Relaxed surfaces of Bi2Br3B3 (P1)

Miller indices refer to the conventional cell with roughly a = 9.4 Å, b = 13.4 Å, c = 13.7 Å, alpha = 58.4°, beta = 44.8°, gamma = 46.5°. A slab's termination, or an adsorbate's site, needn't be the most stable one. Unless it was free, the lattice is the bulk crystal's, which may come from another functional.

A (011) slab (24 B, 16 Bi and 24 Br atoms), relaxed in r2SCAN+rVV10 with the first 18 atoms held:
64
Lattice="9.4433 0 0 0.5072 13.1979 0 0 0 28.4695" pbc="T T F"
Bi 3.649 8.684 11.823
B 0.682 1.263 11.869
Bi 2.868 5.612 11.942
B 9.569 13.104 12.316
Br 7.158 2.566 12.402
Br 3.163 12.051 12.726
Bi 5.694 6.534 12.78
Br 1.477 2.432 13.218
Br 9.163 12.704 14.178
Br 0.993 7.604 14.292
Bi 4.969 0.637 15.076
Br 8.194 4.626 15.247
Br 7.043 8.322 15.771
Br 2.537 4.54 16.024
B 0.612 7.163 16.145
Bi 4.209 11.19 16.331
Bi 2.196 0.729 16.397
B 8.992 5.801 16.588
Br 0.793 1.002 7.22
Bi 5.19 7.293 8.077
Br 8.428 11.22 8.219
Br 6.764 1.711 8.677
Br 2.777 11.145 9.01
B 0.357 0.589 9.063
Bi 3.911 4.611 9.262
Bi 2.417 7.38 9.377
B 9.239 12.422 9.524
B 8.18 0.914 9.756
Br 0.375 3.762 9.812
B 1.541 12.365 9.904
Br 3.393 1.373 10.052
Bi 6.744 5.495 10.073
B 0.143 1.872 10.289
B 1.554 0.804 10.378
Bi 6.42 8.65 10.525
B 8.368 12.879 11.016
B 9.793 11.813 11.106
Br 6.572 12.221 11.406
B 8.379 1.326 11.486
Br 9.654 9.931 11.629
B 1.732 12.789 11.625
B 8.456 7.487 16.843
Br 0.669 10.318 16.863
B 1.299 5.739 16.959
Br 3.661 7.921 17.043
Bi 7.028 12.085 17.155
B 1.831 7.364 17.435
B 0.426 8.44 17.365
Bi 6.159 2.041 17.538
B 8.136 6.249 18.089
B 9.562 5.18 18.164
Br 6.336 5.596 18.448
Br 9.427 3.28 18.641
B 8.668 7.894 18.565
B 1.515 6.144 18.689
Bi 3.379 2.102 18.862
B 0.973 7.823 18.936
Bi 3.138 12.191 18.989
B 9.344 6.462 19.396
Br 7.463 9.152 19.447
Br 2.959 5.411 19.777
Bi 5.95 13.142 19.792
Br 1.798 8.985 20.267
Br 8.933 6.051 21.243

A (011) slab (48 B, 32 Bi and 48 Br atoms), relaxed in r2SCAN+rVV10 with the first 46 atoms held:
128
Lattice="13.2076 0 0 -0.7252 18.8727 0 0 0 28.5837" pbc="T T F"
Bi 8.455 6.124 11.823
Bi 8.092 15.56 11.823
Bi 5.355 6.785 11.942
B 0.925 8.803 11.869
Bi 4.992 16.222 11.942
B 0.563 18.239 11.869
B 13.099 0.377 12.316
B 12.736 9.814 12.316
Br 2.476 2.382 12.402
Br 2.113 11.818 12.402
Br 11.801 6.738 12.726
Br 11.439 16.175 12.726
Bi 6.385 3.997 12.78
Bi 6.023 13.434 12.78
Br 2.125 8.053 13.218
Br 1.762 17.49 13.218
Br 12.684 0.768 14.178
Br 12.321 10.205 14.178
Br 7.274 8.736 14.292
Br 6.912 18.172 14.292
Bi 0.465 4.496 15.076
Bi 0.102 13.932 15.076
Br 4.575 1.426 15.247
Br 4.212 10.862 15.247
Br 8.224 2.718 15.771
Br 7.862 12.154 15.771
Br 4.271 7.076 16.024
Br 3.909 16.512 16.024
B 6.819 9.1 16.145
B 6.456 18.536 16.145
Bi 10.981 5.66 16.331
Bi 10.618 15.096 16.331
Bi 0.45 7.27 16.397
Bi 0.088 16.707 16.397
B 5.779 0.673 16.588
B 5.416 10.11 16.588
B 7.444 1.279 16.84
B 7.082 10.716 16.84
Br 9.976 9.17 16.878
Br 9.613 18.607 16.878
B 5.42 8.359 16.956
B 5.057 17.796 16.956
Br 7.69 6.082 17.073
Br 7.328 15.518 17.073
Bi 11.977 2.876 17.153
Bi 11.615 12.312 17.153
Br 0.663 8.69 7.219
Bi 7.12 4.531 8.078
Bi 6.765 13.963 8.082
Br 11.137 1.475 8.232
Br 10.809 10.892 8.225
Br 1.6 2.762 8.667
Br 1.247 12.181 8.679
Br 10.877 7.098 9.009
Br 10.493 16.535 8.996
B 0.237 9.107 9.064
B -0.17 18.584 9.184
Bi 4.391 5.697 9.265
Bi 4.033 15.125 9.271
Bi 7.1 7.304 9.38
Bi 6.74 16.737 9.378
B 12.385 0.699 9.537
B 12.041 10.123 9.527
B 0.848 1.311 9.762
Br 3.408 9.204 9.809
B 0.501 10.736 9.759
Br 3.046 18.64 9.781
B 12.05 8.377 9.905
B 11.674 17.823 9.906
Br 1.133 6.102 10.047
Br 0.77 15.538 10.015
Bi 5.388 2.903 10.077
Bi 5.032 12.333 10.077
B 1.512 9.366 10.289
B 1.135 18.811 10.282
B 0.497 7.916 10.377
B 0.125 17.362 10.368
Bi 8.527 3.354 10.524
Bi 8.169 12.788 10.529
B 12.816 1.583 11.029
B 12.467 11.007 11.019
B 11.802 0.112 11.117
B 11.454 9.544 11.108
Br 12.089 3.351 11.44
Br 11.745 12.779 11.414
B 1.282 1.121 11.487
B 0.922 10.55 11.487
B 12.482 8.197 11.626
Br 9.569 9.612 11.633
B 12.115 17.635 11.624
Br 9.919 0.175 11.659
B 7.065 7.893 17.44
B 8.087 9.339 17.366
B 6.703 17.331 17.436
B 7.726 18.774 17.362
Bi 1.902 3.328 17.529
Bi 1.643 12.795 17.536
B 6.193 1.546 18.087
B 5.831 10.988 18.084
B 5.18 0.08 18.163
B 4.817 9.524 18.163
Br 5.466 3.318 18.446
Br 5.11 12.765 18.44
Br 3.281 0.121 18.638
B 7.859 1.083 18.562
Br 2.914 9.597 18.642
B 7.495 10.523 18.56
B 5.832 8.167 18.692
B 5.475 17.599 18.687
Bi 1.859 6.107 18.858
B 7.489 8.775 18.939
Bi 1.547 15.56 18.87
B 7.132 18.206 18.934
Bi 11.961 6.728 19.003
Bi 11.619 16.22 19.047
Br 13.052 0.109 19.442
B 6.455 0.349 19.394
Br 9.068 2.335 19.442
B 6.089 9.795 19.394
Br 8.713 11.78 19.432
Bi 13.008 3.923 19.791
Br 5.156 6.702 19.786
Bi -0.402 13.279 19.796
Br 4.801 16.124 19.778
Br 8.681 8.004 20.273
Br 8.332 17.424 20.259
Br 6.027 0.743 21.24
Br 5.661 10.201 21.238

A (110) slab (24 B, 16 Bi and 24 Br atoms), relaxed in r2SCAN+rVV10 with the first 21 atoms held:
64
Lattice="9.6959 0 0 -0.4242 13.6833 0 0 0 28.3475" pbc="T T F"
B 8.128 12.553 11.818
Br 2.582 1.624 12.091
Br 8.906 3.51 12.147
Bi 1.893 7.885 12.076
B 9.331 0.299 12.537
Br 1.457 11.583 12.513
Br 6.118 0.896 12.6
Br 7.442 11.152 12.986
Bi 4.572 6.634 13.11
Br 8.269 6.682 13.864
Br 9.442 0.477 14.484
Bi 3.094 13.368 15.067
Br 0.29 9.723 15.429
Br 1.927 6.272 15.692
B 8.428 6.877 15.806
Br 6.137 9.187 15.766
Bi 5.727 1.719 16.09
Bi 2.635 2.443 16.085
Br 8.867 3.67 16.19
Br 5.503 5.461 16.334
B 9.219 8.309 16.53
Br 8.511 13.341 7.24
Bi 3.672 6.379 8.465
Br 0.948 2.763 8.805
Br 6.823 2.238 9.113
Br 2.176 12.987 9.083
B 8.659 13.58 9.156
Bi 5.889 8.384 9.405
Bi 2.821 9.188 9.468
Br 9.085 10.357 9.608
Br 5.734 12.183 9.652
B 0.175 1.332 9.89
B 8.107 1.107 10.043
B 0.523 13.41 10.012
B 8.929 12.205 10.261
B 7.37 13.046 10.281
Bi 5.798 5.486 10.545
Bi 2.688 5.093 11.073
B 0.925 0.825 11.427
B 9.062 1.688 11.442
B 0.182 12.78 11.644
B 7.78 0.471 11.677
Bi 4.675 9.49 11.957
B 0.287 6.705 16.652
B 7.453 8.072 16.697
B 8.711 5.492 16.901
B 7.153 6.336 16.94
Bi 5.201 12.5 17.185
Bi 2.082 12.036 17.642
B 0.291 7.807 18.056
B 8.417 8.66 18.079
B -0.022 6.07 18.286
B 7.132 7.447 18.343
B 7.924 5.848 18.464
Bi 4.422 2.785 18.619
Bi 1.669 1.154 18.668
Br 1.95 8.603 18.686
Br 8.265 10.508 18.719
Br 1.263 4.907 19.18
B 8.706 7.284 19.185
Br 5.487 7.852 19.284
Br 7.238 4.417 19.611
Bi 3.86 13.577 19.732
Br 8.872 7.513 21.099

A (101) slab (24 B, 16 Bi and 24 Br atoms), relaxed in r2SCAN+rVV10 with the first 20 atoms held:
64
Lattice="9.6412 0 0 0.9234 13.3431 0 0 0 28.022" pbc="T T F"
Br 3.223 0.689 11.543
B 1.6 12.014 11.718
B 9.483 12.261 11.82
Br 6.742 1.613 11.986
B 0.037 0.262 12.175
Bi 3.464 4.961 12.292
Bi 6.234 6.237 12.638
Br 2.527 10.926 13.051
Br 8.437 11.396 13.21
Br 0.2 1.05 13.95
Br 9.363 4.824 14.072
Bi 5.414 12.648 14.729
Br 2.144 7.686 14.844
Br 8.023 8.294 15.081
B 9.575 5.524 15.879
Br 2.881 4.138 16.12
B 1.063 6.857 16.236
B 8.942 7.125 16.349
Bi 2.821 12.633 16.311
Br 6.396 5.091 16.503
Br 10.005 11.605 7.248
Br 1.868 1.177 7.988
Bi 5.195 6.159 7.958
Br 7.692 1.741 8.228
B 10.224 12.335 9.031
Br 3.541 10.965 9.32
B 0.787 0.343 9.376
B 8.657 0.6 9.493
Bi 2.579 6.196 9.533
Bi 4.354 3.618 9.677
Br 7.044 11.886 9.715
Bi 7.144 4.87 10.014
Bi 6.515 7.993 10.039
B 2.066 12.051 9.998
B 8.847 12.462 10.172
Br 9.93 9.36 10.406
B 10.171 11.305 10.488
B 0.103 1.287 10.724
Br 0.451 3.211 10.87
B 1.412 0.132 11.039
B 8.202 0.546 11.218
Bi 3.877 8.045 11.578
Bi 4.714 10.114 16.524
Bi 5.806 1.193 16.788
B 1.409 5.221 16.838
Bi 7.452 11.466 16.835
B 8.202 5.645 17.014
Br 9.256 2.535 17.199
B 9.512 4.475 17.325
B 10.031 7.796 17.588
Br 0.736 9.721 17.736
B 1.696 6.633 17.889
B 8.484 7.06 18.071
Bi 3.151 1.2 18.373
Br 3.505 7.184 18.367
B 0.951 5.163 18.564
B 8.824 5.416 18.678
Br 7.024 8.139 18.793
B 9.961 6.761 19.033
Bi 3.788 11.478 19.094
Bi 6.513 12.822 19.4
Br 1.905 4.065 19.865
Br 7.736 4.574 20.047
Br 0.548 7.486 20.817

A (100) slab (24 B, 16 Bi and 24 Br atoms), relaxed in r2SCAN+rVV10 with the first 28 atoms held:
64
Lattice="13.2076 0 0 -6.2813 11.8083 0 0 0 28.4408" pbc="T T F"
Bi 8.818 3.066 11.558
B -5.664 10.829 11.957
Bi 6.748 5.343 12.063
Bi 7.457 0.637 12.85
Br -0.161 8.767 12.873
Br 1.489 1.994 13.019
Br 11.278 0.57 13.265
Br 2.839 6.412 13.332
Br -0.728 5.042 13.55
Br -5.208 10.012 13.66
Bi 4.78 1.888 13.865
Bi 8.875 4.477 14.278
B 0.254 7.967 14.6
B 1.652 6.887 14.814
Bi 5.776 4.611 14.872
B -0.009 6.231 14.917
Br 2.85 9.917 14.929
Br -2.914 7.695 15.292
Bi 7.471 2.071 15.567
B 1.651 8.509 15.562
B -1.026 7.451 15.733
Br 2.023 3.911 16.074
B 1.243 5.704 16.077
B -0.001 8.845 16.125
Br -0.681 10.677 16.11
B 2.253 7.119 16.479
B -0.422 6.039 16.642
Bi 6.08 10.17 16.71
Br -0.594 1.22 7.259
Br -3.806 10.718 7.709
Br 5.816 9.265 7.953
B -0.145 0.413 8.955
B -5.002 11.147 9.164
Br 2.447 2.405 9.344
B 6.541 10.47 9.28
Br 9.881 0.076 9.749
B 1.267 0.959 9.922
B 5.517 11.685 10.111
Br 8.569 8.155 10.434
B 7.806 9.951 10.435
B -0.39 1.288 10.492
Br -1.087 3.116 10.529
B -4.395 11.372 10.833
B 6.146 10.276 11.015
Bi 5.691 2.583 11.074
Br -2.501 11.211 11.314
B 0.858 0.756 11.64
B 12.437 0.091 11.749
Br 4.978 8.872 11.703
Bi -0.736 1.397 16.477
Bi -4.309 11.666 16.722
Br 4.141 6.984 16.998
Br -1.687 4.678 17.281
B 1.228 8.323 17.29
B -0.423 7.665 17.393
B 0.978 6.583 17.615
Br 1.898 9.556 18.661
Bi 1.304 2.062 18.797
Bi -4.902 9.535 18.829
Br -1.599 8.115 18.894
Br 1.409 5.804 19.355
Bi 11.572 1.403 19.49
Bi 5.24 10.144 19.587
Bi -5.584 11.718 20.907

A (122) slab (24 B, 16 Bi and 24 Br atoms), relaxed in r2SCAN+rVV10 with the first 27 atoms held:
64
Lattice="13.2076 0 0 -7.0065 11.7641 0 0 0 28.2937" pbc="T T F"
B 0.925 7.481 11.785
Br 1.127 4.211 11.917
B -0.726 6.846 11.95
Br -0.886 9.988 12.791
Br 1.66 0.739 12.895
Bi 5.355 5.911 13.055
Br 2.125 7.691 13.315
Br 4.212 11.156 13.252
Bi 8.455 5.31 13.357
Br -1.406 6.344 13.711
Br 7.274 8.882 13.764
Bi 5.414 1.695 13.905
Bi 8.513 2.303 13.943
B 0.881 0.231 14.614
Br -1.09 2.842 14.691
B 5.416 11.359 14.775
B 6.819 10.285 15.028
B -0.372 1.195 15.447
Bi 6.385 4.184 15.399
Br -3.232 10.781 15.571
B -5.116 11.21 15.858
B 1.289 1.109 16.105
Br 2.476 2.665 16.067
Br 4.271 8.594 16.145
B 5.42 10.18 16.121
Bi 0.45 8.973 16.327
B 11.819 0.068 16.386
Br 1.233 8.301 7.227
Br -2.368 6.913 7.622
Br 0.688 4.592 8.161
B 0.51 7.768 8.937
B -1.16 7.124 9.117
Br -1.463 10.392 9.065
B 0.254 6.044 9.364
B -0.74 8.736 9.785
Br 3.437 6.618 9.93
B 1.529 6.991 10.19
B 0.922 8.653 10.44
Br 2.097 10.212 10.444
B -1.149 5.959 10.472
Br -2.32 4.39 10.553
Bi 7.119 4.732 10.694
B -1.76 7.61 10.73
B 0.505 5.881 11.123
Br -3.654 7.96 11.084
Bi 7.097 1.694 11.295
B -0.473 8.548 11.535
Bi 4.397 3.449 11.558
Bi 0.28 5.928 16.715
Br 9.919 0.378 16.778
B 7.062 10.098 16.787
Bi -2.331 7.768 17.049
B -0.109 1.005 17.208
B -5.717 11.695 17.458
Br 7.676 8.414 17.589
B 5.833 11.058 17.627
Br -0.513 2.434 18.478
Bi -1.308 10.117 18.673
Br 2.484 0.121 18.998
Bi 1.796 9.38 19.025
Bi -1.457 5.857 19.314
Br 5.14 10.521 19.378
Bi 1.609 6.336 19.474
Bi -0.417 8.234 20.931

A (121) slab (24 B, 16 Bi and 24 Br atoms), relaxed in r2SCAN+rVV10 with the first 23 atoms held:
64
Lattice="9.6412 0 0 0.3755 13.6874 0 0 0 28.3225" pbc="T T F"
B 7.929 5.758 11.772
B 8.394 7.476 11.797
Br 2.949 5.442 11.914
Br 9.567 3.045 12.334
Br 1.596 8.994 12.32
Bi 5.54 0.175 12.504
B 9.478 6.26 12.503
Bi 3.288 12.293 12.534
Br 6.468 5.022 12.849
Br 7.476 8.772 12.934
Br 9.362 13.491 13.9
Br 0.189 6.168 14.423
Bi 4.139 7.368 14.811
Br 2.607 0.952 15.475
Br 1.98 10.866 15.515
B 9.619 13.446 15.837
Br 7.889 10.719 15.989
Br 9.089 3.016 16.11
Bi 6.892 7.072 16.138
Bi 3.19 4.798 16.203
Br 6.122 0.592 16.437
B 1.14 0.262 16.573
B 1.053 12.225 16.57
Br 8.652 6.569 7.241
Bi 3.496 0.272 8.177
Br 1.359 3.913 8.788
Br 2.335 7.656 8.828
B 8.952 6.459 9.152
Br 7.232 3.707 9.323
Br 8.804 9.722 9.472
Bi 6.623 13.682 9.509
Bi 2.899 11.401 9.596
Br 5.838 7.297 9.815
B 0.401 5.23 9.877
B 0.863 6.956 9.896
B 8.284 5.132 10.141
B 9.024 7.91 10.19
B 7.644 6.788 10.338
Bi 4.223 2.226 10.544
Bi 1.616 0.644 10.624
Bi 5.683 11.095 10.858
B 1.139 5.927 11.335
B 9.406 4.803 11.488
B 0.513 7.582 11.525
B 8.935 12.135 16.822
B 9.306 1.224 16.858
B 7.932 0.103 17.001
Bi 2.274 7.681 17.286
Bi 4.851 9.29 17.254
Bi 5.981 4.467 17.497
B 1.795 12.925 18.021
B 0.795 0.898 18.202
B 0.407 11.815 18.175
B 8.573 12.77 18.445
B 8.672 0.802 18.471
Br 3.601 12.441 18.57
Br 1.898 2.306 18.978
Br 0.559 10.035 18.98
Bi 6.164 7.23 19.128
Bi 3.572 5.6 19.165
B 0.487 13.267 19.199
Br 7.092 12.061 19.492
Br 7.74 2.096 19.589
Br 0.785 13.163 21.109

A (112) slab (24 B, 16 Bi and 24 Br atoms), relaxed in r2SCAN+rVV10 with the first 20 atoms held:
64
Lattice="9.6959 0 0 -0.8674 13.2701 0 0 0 28.0567" pbc="T T F"
B -0.041 7.594 11.634
B 7.906 7.763 11.863
Bi 4.994 13.132 12
Br 5.503 5.639 12.198
B 8.703 6.198 12.183
Bi 2.735 0.331 12.435
Br 1.236 8.441 12.846
Br 7.22 8.905 13.286
Br 8.867 5.461 13.986
Br 8.906 1.417 14.07
Br 0.069 11.321 14.76
Bi 4.427 7.879 14.928
Bi 2.635 5.334 15.211
Br 5.916 11.648 15.303
B 9.059 0.685 15.874
Bi 5.727 5.325 15.935
Br 2.582 1.325 15.955
B -0.699 12.396 16.195
B 7.233 12.55 16.432
Bi 1.672 7.934 16.535
Br 8.215 8.19 7.242
Br 0.268 4.798 7.921
Bi 4.671 1.428 8.149
Bi 1.997 12.157 8.392
Br 6.125 5.15 8.453
B 8.397 7.454 9.028
Br 1.912 8.089 9.063
Bi 5.055 12.068 9.121
B 9.203 5.886 9.345
B 7.439 6.044 9.588
Bi 1.937 1.527 9.713
B 0.272 7.413 9.884
Br 5.458 8.591 9.9
B 7.128 7.662 10.264
Br 8.793 10.461 10.293
B 8.682 8.505 10.446
B 8.421 5.144 10.769
Br 8.269 3.195 10.948
Bi 4.627 2.479 11.011
B 0.281 5.983 10.953
Bi 2.828 11.005 11.093
B 7.148 6.248 11.337
Br 1.922 5.013 11.367
Br 6.118 1.813 16.626
B 0.915 0.654 16.744
B 7.772 0.893 17.088
Br 9.421 3.7 17.111
B 9.315 1.747 17.287
B 8.205 11.654 17.617
Bi 4.369 8.983 17.801
Br 8.055 9.702 17.776
B 0.06 12.499 17.813
Bi 3.505 4.219 17.937
Br 1.705 11.538 18.215
B 6.912 12.75 18.175
B 0.59 0.85 18.485
B 8.523 1.01 18.705
Bi 5.629 6.364 18.805
Br 5.27 12.128 19.014
B 8.47 12.712 19.038
Bi 2.552 6.832 19.234
Br 1.855 1.731 19.686
Br 7.738 2.109 20.101
Br 8.636 11.994 20.829

A (102) slab (24 B, 16 Bi and 24 Br atoms), relaxed in r2SCAN+rVV10 with the first 29 atoms held:
64
Lattice="13.375 0 0 5.8412 11.9469 0 0 0 28.0408" pbc="T T F"
B 13.639 1.065 11.619
B 12.096 0.19 11.673
Bi 9.77 8.2 11.948
Br 8.163 4.537 12.738
Br 4.793 2.667 12.813
Br 6.751 10.069 12.904
Bi 14.068 9.985 12.972
Br 1.061 1.993 13.136
Br 4.855 6.501 13.101
Bi 14.257 6.937 13.186
Br 11.074 0.133 13.338
Bi 11.029 10.542 13.487
Bi 11.275 6.212 13.737
B 7.06 4.446 14.349
B 5.506 3.568 14.388
B 5.529 5.346 14.524
Br 7.815 1.291 14.716
Br 7.916 7.497 15.241
B 6.914 2.924 15.274
Bi 12.494 8.547 15.303
Br 2.503 4.43 15.433
B 6.961 5.806 15.493
B 4.452 4.383 15.58
B 5.305 2.889 16.031
B 7.81 4.304 15.951
Bi 12.798 1.857 16.111
Br 9.746 4.204 16.191
B 5.352 5.762 16.25
Br 4.327 1.218 16.324
Br 1.537 0.465 7.195
Br 17.381 10.525 7.379
Br 11.609 2.439 7.67
B 0.497 0.368 8.82
B 18.146 11.434 8.903
B 12.34 1.281 9.036
Br 7.105 9.143 9.248
Br 14.731 3.431 9.698
B 6.21 10.793 9.766
Br 9.324 0.375 10.03
B 13.799 1.741 9.976
B 11.28 0.318 10.111
B 1.283 0.236 10.422
Br 3.227 0.16 10.633
Bi 12.138 9.728 10.633
B 17.984 10.771 10.554
B 12.208 1.696 10.764
Bi 12.336 6.666 10.821
Br 16.996 9.123 10.937
Br 11.291 3.294 11.408
B 6.062 11.236 11.481
Bi 18.446 10.766 15.951
Br 4.393 7.373 16.79
B 6.731 3.35 17.001
B 6.765 5.133 17.141
B 5.213 4.252 17.188
Bi 10.319 0.511 17.441
Bi 1.561 1.701 18.293
Bi 7.147 10.548 18.256
Br 7.407 2.208 18.446
Br 7.483 6.047 18.707
Br 4.162 4.16 18.835
Bi 17.559 10.179 18.98
Bi 11.971 2.516 19.072
Bi 13.328 0.244 20.584

A (01-1) slab (24 B, 16 Bi and 24 Br atoms), relaxed in r2SCAN+rVV10 with the first 24 atoms held:
64
Lattice="9.4433 0 0 -0.0522 14.1239 0 0 0 28.0786" pbc="T T F"
Bi 2.423 1.843 11.254
Br 0.941 11.012 11.518
B 0.91 6.374 11.762
B 8.607 6.745 11.828
Br 3.609 8.233 11.849
Br 6.991 9.537 12.245
B 0.368 7.944 12.376
Bi 6.406 0.699 12.528
Bi 3.597 13.487 12.584
Br 1.705 5.032 12.939
Br 7.386 5.849 13.068
Br 0.149 13.718 13.829
Br 0.611 8.442 14.25
Br 2.764 2.238 15.063
Br 8.422 3.015 15.145
Bi 4.157 8.993 15.116
B 0.341 0.106 15.71
Bi 6.977 8.177 16.01
Br 3.111 12.603 15.956
Bi 3.096 6.327 16.111
Br 6.51 13.923 16.134
B 1.526 1.313 16.265
B 9.22 1.682 16.327
Br 9.11 11.156 16.617
Br 9.294 6.647 7.228
Br 2.432 9.281 8.44
Bi 3.967 1.855 8.546
Br 8.091 10.073 8.619
B 0.034 7.129 9.096
Br 2.868 5.521 9.302
Bi 6.786 1.035 9.451
Br 6.266 6.813 9.579
Bi 2.861 13.286 9.561
B 1.231 8.341 9.652
B 8.925 8.706 9.74
Br 8.884 4.043 10.048
B 1.443 6.614 10.07
B 8.064 7.207 10.192
B 9.285 5.926 10.407
Bi 5.691 12.466 10.47
Bi 5.201 3.198 11.09
B 0.557 9.15 11.087
B 1.772 7.864 11.288
B 8.399 8.457 11.423
B 1.68 13.726 16.698
B 8.363 0.185 16.774
B 0.077 13.026 17.007
Bi 5.928 5.465 17.053
B 0.823 2.13 17.693
Bi 5.462 10.325 17.729
Bi 2.673 9.025 17.832
B 2.049 0.858 17.923
B 8.659 1.436 18.007
Br 1.174 4.012 18.088
B 1.127 13.484 18.37
B 8.82 13.839 18.422
Br 3.842 1.247 18.547
Br 7.218 2.496 18.777
B 0.615 0.929 19
Bi 3.873 6.481 19.142
Bi 6.619 7.826 19.076
Br 1.951 12.135 19.524
Br 7.601 12.905 19.626
Br 0.774 1.405 20.87

A (111) slab (24 B, 16 Bi and 24 Br atoms), relaxed in r2SCAN+rVV10 with the first 35 atoms held:
64
Lattice="9.6959 0 0 -0.6458 9.6196 0 0 0 33.7835" pbc="T T F"
B 0.826 0.219 11.818
Br 9.088 6.667 11.955
B 8.773 0.175 12.099
Bi 2.857 5.706 12.726
Br -0.032 3.178 12.922
Bi 5.949 5.185 13.228
Br 1.457 9.572 13.272
Bi 3.74 3.007 13.89
Br 7.442 9.586 13.912
Bi 4.648 7.696 14.336
Bi 1.893 6.593 15.505
Bi 5.861 3.853 16.013
Br 0.936 0.616 16.666
Bi 2.735 3.873 16.653
Bi 4.572 6.4 17.117
Br 6.783 0.461 17.28
Br 8.269 6.955 17.63
B 0.169 0.352 18.439
Br 8.906 3.474 18.575
B 8.1 0.292 18.715
B 8.428 8.435 18.901
Br 1.927 7.918 19.236
B 9.059 1.676 19.322
B 0.287 8.891 19.635
Br 2.582 2.069 19.834
B 0.924 1.037 19.904
B 7.149 8.813 20.087
B 7.779 0.955 20.334
Br 5.503 7.774 20.26
B 8.703 8.177 20.647
Br 6.118 1.893 20.705
B 9.331 1.417 21.071
B -0.041 9.549 21.254
Br 8.867 6.377 21.391
B 7.906 9.505 21.536
Br 1.144 0.939 7.259
Br 6.996 0.805 7.877
Br 8.467 7.243 8.244
B 0.381 0.656 9.005
Br 9.093 3.781 9.228
B 8.295 0.597 9.287
B 8.635 8.726 9.466
Br 2.155 8.21 9.841
B 9.266 1.981 9.908
B 0.511 9.185 10.2
Br 2.779 2.414 10.444
B 1.14 1.338 10.48
B 7.36 9.102 10.664
B 7.995 1.243 10.922
Br 5.725 8.033 10.854
B 8.923 8.475 11.211
Br 6.331 2.176 11.355
B 9.549 1.697 11.643
Bi 2.707 5.268 21.776
Br 9.439 2.893 22.363
Bi 5.794 4.938 22.404
Br 1.197 9.309 22.756
Bi 3.618 2.637 23.132
Br 7.19 9.281 23.351
Bi 4.318 7.352 23.463
Bi 1.535 6.129 24.503
Bi 5.726 3.616 25.146
Bi 2.355 3.516 25.762
Bi 4.106 6.004 26.267

A (113) slab (36 B, 24 Bi and 36 Br atoms), relaxed in r2SCAN+rVV10 with the first 53 atoms held:
96
Lattice="9.6959 0 0 -1.089 20.9263 0 0 0 30.6203" pbc="T T F"
B 7.684 13.862 11.745
Bi 5.727 4.503 12.052
Br 1.705 11.102 12.183
Br 8.048 9.237 12.358
Br 1.014 14.823 12.453
Bi 4.35 8.535 12.637
B 8.482 12.487 12.559
Br 6.999 15.406 12.717
Br 5.282 11.963 12.756
Br -0.153 18.171 13.32
Br 2.582 0.73 13.378
B 9.059 0.098 13.512
Br 9.442 3.359 13.73
Br 5.694 18.658 13.726
Br 6.118 1.438 13.914
B 0.924 0.347 14.34
Bi 3.518 4.159 14.303
B -0.92 19.656 14.325
B 9.331 1.563 14.501
Bi 5.64 6.439 14.457
Br 8.645 12.38 14.504
B 7.011 19.879 14.498
B 7.779 0.699 14.599
Bi 4.205 14.972 14.604
Bi 2.513 7.025 14.715
Bi 2.414 12.66 15.703
B -0.156 20.267 15.816
B 0.605 1.086 15.921
Br 8.685 8.586 15.906
B 7.985 19.409 15.91
B 8.552 1.321 16.083
Bi 1.45 15.55 16.104
B 6.706 20.642 16.081
Bi 5.505 12.888 16.39
Br 1.484 19.488 16.521
Br 7.826 17.623 16.696
Br 1.882 2.282 16.791
B 8.26 20.872 16.897
Bi 4.129 16.921 16.975
Br 7.866 2.865 17.054
Br 5.06 20.349 17.093
Br 0.715 5.63 17.658
Br 2.361 9.115 17.716
B 8.838 8.483 17.849
Br 6.561 6.117 18.064
Br -0.476 11.745 18.068
Br 5.897 9.823 18.252
Bi 3.297 12.545 18.64
B -0.053 7.115 18.662
B 0.703 8.732 18.677
B 7.879 7.338 18.836
Bi 5.418 14.824 18.795
Br 8.424 20.765 18.842
Br 7.983 12.676 7.249
Br 0.018 9.713 9.046
Br 1.697 13.172 9.014
B 8.169 12.621 9.171
Br 5.871 10.254 9.441
Br 8.642 15.859 9.375
Br 5.24 14.036 9.634
B 8.967 11.247 9.997
B 0.058 12.857 9.986
B 7.205 11.492 10.174
B 8.471 14.096 10.153
Bi 4.422 6.636 10.274
B 6.893 13.254 10.262
Bi 2.659 4.31 11.373
B 0.05 11.873 11.474
Br 8.888 0.207 11.589
B 8.191 11.033 11.579
B -0.259 13.616 11.578
Bi 1.668 7.245 11.748
B 6.927 12.267 11.746
Bi 5.12 2.358 18.653
B 7.557 9.082 18.944
B 9.107 9.95 18.85
Bi 2.317 15.404 19.035
Bi 3.073 0.343 19.865
Bi 2.43 3.361 20.082
B 8.859 6.876 20.247
B 0.713 7.732 20.154
B 0.388 9.48 20.272
B 7.572 8.093 20.428
B 8.324 9.707 20.436
Bi 6.155 0.289 20.61
Bi 5.261 4.533 20.84
Br 2.358 6.94 20.851
Br 8.746 5.072 21.03
Br 1.66 10.679 21.134
B 9.133 8.328 21.251
Br 7.55 11.191 21.421
Br 5.94 7.802 21.455
Bi 3.935 0.378 22.834
Bi 6.262 2.42 22.837
Bi 3.279 3.372 23.005
Br -0.388 8.208 23.18
